Relaxed structures from a DFT study of atomic Cl adsorbed on bare Pd(111)

They can include metastable forms and reference structures, such as a clean host or a free molecule. Learned potentials proposed many of the starting structures, and made any amorphous part.

A slab (ClPd64), relaxed in r2SCAN+rVV10 with the first 32 atoms held:
65
Lattice="11.0037 0 0 -5.5019 9.5295 0 0 0 24" pbc="T T F"
Pd 0 1.589 5
Pd 2.751 1.589 5
Pd 5.503 1.589 5
Pd 8.254 1.589 5
Pd -1.375 3.971 5
Pd 1.375 3.971 5
Pd 4.127 3.971 5
Pd 6.878 3.971 5
Pd -2.751 6.354 5
Pd 0 6.354 5
Pd 2.751 6.354 5
Pd 5.503 6.354 5
Pd -4.127 8.736 5
Pd -1.375 8.736 5
Pd 1.375 8.736 5
Pd 4.127 8.736 5
Pd 1.375 0.794 7.246
Pd 4.127 0.794 7.246
Pd 6.878 0.794 7.246
Pd 9.629 0.794 7.246
Pd 0 3.177 7.246
Pd 2.751 3.177 7.246
Pd 5.503 3.177 7.246
Pd 8.254 3.177 7.246
Pd -1.375 5.559 7.246
Pd 1.375 5.559 7.246
Pd 4.127 5.559 7.246
Pd 6.878 5.559 7.246
Pd -2.751 7.942 7.246
Pd 0 7.942 7.246
Pd 2.751 7.942 7.246
Pd 5.503 7.942 7.246
Pd 0.003 -0.001 9.473
Pd 2.751 0 9.473
Pd 5.5 0.003 9.477
Pd 8.256 0.002 9.475
Pd -1.374 2.381 9.474
Pd 1.377 2.401 9.503
Pd 4.127 2.383 9.477
Pd 6.878 2.385 9.475
Pd -2.751 4.768 9.477
Pd 0.002 4.765 9.484
Pd 2.753 4.767 9.484
Pd 5.504 4.768 9.477
Pd -4.124 7.149 9.473
Pd -1.356 7.139 9.506
Pd 1.378 7.15 9.484
Pd 4.113 7.14 9.504
Pd -0.003 1.562 11.732
Pd 2.771 1.564 11.737
Pd 5.513 1.593 11.736
Pd 8.255 1.591 11.731
Pd -1.396 3.955 11.724
Pd 4.159 3.957 11.73
Pd 6.883 3.969 11.736
Pd -2.772 6.359 11.742
Pd -0.064 6.393 11.748
Pd 5.536 6.357 11.738
Pd -4.117 8.736 11.739
Pd -1.386 8.759 11.742
Pd 1.383 8.767 11.725
Pd 4.151 8.756 11.735
Pd 1.382 3.891 11.752
Pd 2.827 6.392 11.752
Cl 1.373 5.569 13.513

A slab (ClPd64), relaxed in rev-vdW-DF2 with the first 32 atoms held:
65
Lattice="11.0752 0 0 -5.5376 9.5914 0 0 0 24.156" pbc="T T F"
Pd 0 1.599 5.033
Pd 2.769 1.599 5.033
Pd 5.539 1.599 5.033
Pd 8.308 1.599 5.033
Pd -1.384 3.997 5.033
Pd 1.384 3.997 5.033
Pd 4.154 3.997 5.033
Pd 6.923 3.997 5.033
Pd -2.769 6.395 5.033
Pd 0 6.395 5.033
Pd 2.769 6.395 5.033
Pd 5.539 6.395 5.033
Pd -4.154 8.793 5.033
Pd -1.384 8.793 5.033
Pd 1.384 8.793 5.033
Pd 4.154 8.793 5.033
Pd 1.384 0.799 7.293
Pd 4.154 0.799 7.293
Pd 6.923 0.799 7.293
Pd 9.692 0.799 7.293
Pd 0 3.198 7.293
Pd 2.769 3.198 7.293
Pd 5.539 3.198 7.293
Pd 8.308 3.198 7.293
Pd -1.384 5.595 7.293
Pd 1.384 5.595 7.293
Pd 4.154 5.595 7.293
Pd 6.923 5.595 7.293
Pd -2.769 7.994 7.293
Pd 0 7.994 7.293
Pd 2.769 7.994 7.293
Pd 5.539 7.994 7.293
Pd 0.001 0 9.533
Pd 2.767 0.001 9.534
Pd 5.534 0.002 9.537
Pd 8.308 0.002 9.534
Pd 4.151 2.398 9.536
Pd 6.92 2.4 9.535
Pd 9.69 2.397 9.534
Pd -2.772 4.799 9.537
Pd -0.001 4.796 9.544
Pd 2.768 4.797 9.544
Pd 5.537 4.798 9.536
Pd -4.154 7.196 9.534
Pd 1.384 7.195 9.544
Pd 1.384 2.416 9.563
Pd -1.369 7.185 9.565
Pd 4.138 7.186 9.563
Pd -0.006 1.574 11.804
Pd 2.782 1.575 11.809
Pd 5.542 1.601 11.807
Pd 8.305 1.6 11.803
Pd 1.385 3.922 11.826
Pd -1.41 3.979 11.795
Pd 4.181 3.981 11.798
Pd 6.923 3.993 11.807
Pd -2.791 6.397 11.811
Pd -0.06 6.43 11.823
Pd 2.834 6.432 11.826
Pd 5.565 6.396 11.809
Pd -4.149 8.79 11.81
Pd -1.397 8.812 11.811
Pd 1.387 8.824 11.795
Pd 4.172 8.811 11.804
Cl 1.388 5.593 13.603

A slab (ClPd64), relaxed in vdW-DF2 with the first 32 atoms held:
65
Lattice="11.5682 0 0 -5.7841 10.0183 0 0 0 25.2312" pbc="T T F"
Pd 0 1.671 5.256
Pd 2.892 1.671 5.256
Pd 5.785 1.671 5.256
Pd 8.677 1.671 5.256
Pd -1.446 4.175 5.256
Pd 1.445 4.175 5.256
Pd 4.339 4.175 5.256
Pd 7.231 4.175 5.256
Pd -2.892 6.68 5.256
Pd 0 6.68 5.256
Pd 2.892 6.68 5.256
Pd 5.785 6.68 5.256
Pd -4.339 9.184 5.256
Pd -1.446 9.184 5.256
Pd 1.445 9.184 5.256
Pd 4.339 9.184 5.256
Pd 1.445 0.835 7.618
Pd 4.339 0.835 7.618
Pd 7.231 0.835 7.618
Pd 10.123 0.835 7.618
Pd 0 3.34 7.618
Pd 2.892 3.34 7.618
Pd 5.785 3.34 7.618
Pd 8.677 3.34 7.618
Pd -1.446 5.844 7.618
Pd 1.445 5.844 7.618
Pd 4.339 5.844 7.618
Pd 7.231 5.844 7.618
Pd -2.892 8.349 7.618
Pd 0 8.349 7.618
Pd 2.892 8.349 7.618
Pd 5.785 8.349 7.618
Pd 0.002 -0.001 9.953
Pd 2.892 -0.001 9.954
Pd 5.781 0.001 9.957
Pd 8.679 0 9.955
Pd -1.444 2.503 9.955
Pd 1.447 2.523 9.991
Pd 4.336 2.504 9.956
Pd 7.23 2.506 9.955
Pd -2.893 5.013 9.957
Pd 0.003 5.01 9.967
Pd 2.889 5.012 9.967
Pd 5.784 5.013 9.956
Pd -4.336 7.515 9.954
Pd -1.426 7.503 9.994
Pd 1.448 7.512 9.967
Pd 4.323 7.505 9.991
Pd -0.005 1.635 12.327
Pd 2.913 1.637 12.332
Pd 5.793 1.673 12.328
Pd 8.677 1.671 12.324
Pd -1.477 4.151 12.31
Pd 4.375 4.154 12.315
Pd 7.233 4.167 12.328
Pd -2.921 6.68 12.337
Pd -0.088 6.731 12.348
Pd 5.824 6.679 12.332
Pd -4.329 9.18 12.332
Pd -1.46 9.21 12.337
Pd 1.452 9.224 12.31
Pd 4.367 9.207 12.327
Pd 1.45 4.066 12.35
Pd 2.989 6.731 12.351
Cl 1.439 5.849 14.18

A slab (ClPd64), relaxed in RPBE with the first 32 atoms held:
65
Lattice="11.2557 0 0 -5.6278 9.7477 0 0 0 24.5496" pbc="T T F"
Pd 0 1.625 5.114
Pd 2.814 1.625 5.114
Pd 5.629 1.625 5.114
Pd 8.443 1.625 5.114
Pd -1.406 4.062 5.114
Pd 1.407 4.062 5.114
Pd 4.221 4.062 5.114
Pd 7.036 4.062 5.114
Pd -2.814 6.5 5.114
Pd 0 6.5 5.114
Pd 2.814 6.5 5.114
Pd 5.629 6.5 5.114
Pd -4.221 8.936 5.114
Pd -1.407 8.936 5.114
Pd 1.407 8.936 5.114
Pd 4.221 8.936 5.114
Pd 1.407 0.812 7.412
Pd 4.221 0.812 7.412
Pd 7.035 0.812 7.412
Pd 9.85 0.812 7.412
Pd 0 3.25 7.412
Pd 2.814 3.25 7.412
Pd 5.629 3.25 7.412
Pd 8.443 3.25 7.412
Pd -1.407 5.686 7.412
Pd 1.406 5.686 7.412
Pd 4.221 5.686 7.412
Pd 7.035 5.686 7.412
Pd -2.814 8.124 7.412
Pd 0 8.124 7.412
Pd 2.814 8.124 7.412
Pd 5.629 8.124 7.412
Pd -0.001 0.001 9.685
Pd 2.811 0.001 9.685
Pd 5.623 0.002 9.688
Pd 8.442 0.002 9.685
Pd 4.218 2.438 9.687
Pd 7.032 2.439 9.687
Pd 9.847 2.437 9.685
Pd 1.405 2.459 9.719
Pd -0.001 4.875 9.699
Pd 2.811 4.876 9.698
Pd 5.626 4.877 9.688
Pd 8.438 4.878 9.687
Pd -4.222 7.313 9.685
Pd -1.389 7.301 9.721
Pd 1.406 7.312 9.698
Pd 4.201 7.302 9.719
Pd -0.008 1.601 11.989
Pd 2.824 1.603 11.993
Pd 5.629 1.629 11.992
Pd 8.438 1.627 11.988
Pd -1.439 4.043 11.979
Pd 1.405 3.991 12.024
Pd 4.25 4.046 11.982
Pd 7.033 4.06 11.992
Pd -2.839 6.503 11.996
Pd -0.062 6.535 12.021
Pd 2.875 6.537 12.024
Pd 5.653 6.502 11.993
Pd -4.218 8.935 11.995
Pd -1.423 8.956 11.996
Pd 1.407 8.973 11.979
Pd 4.238 8.955 11.989
Cl 1.406 5.688 13.837
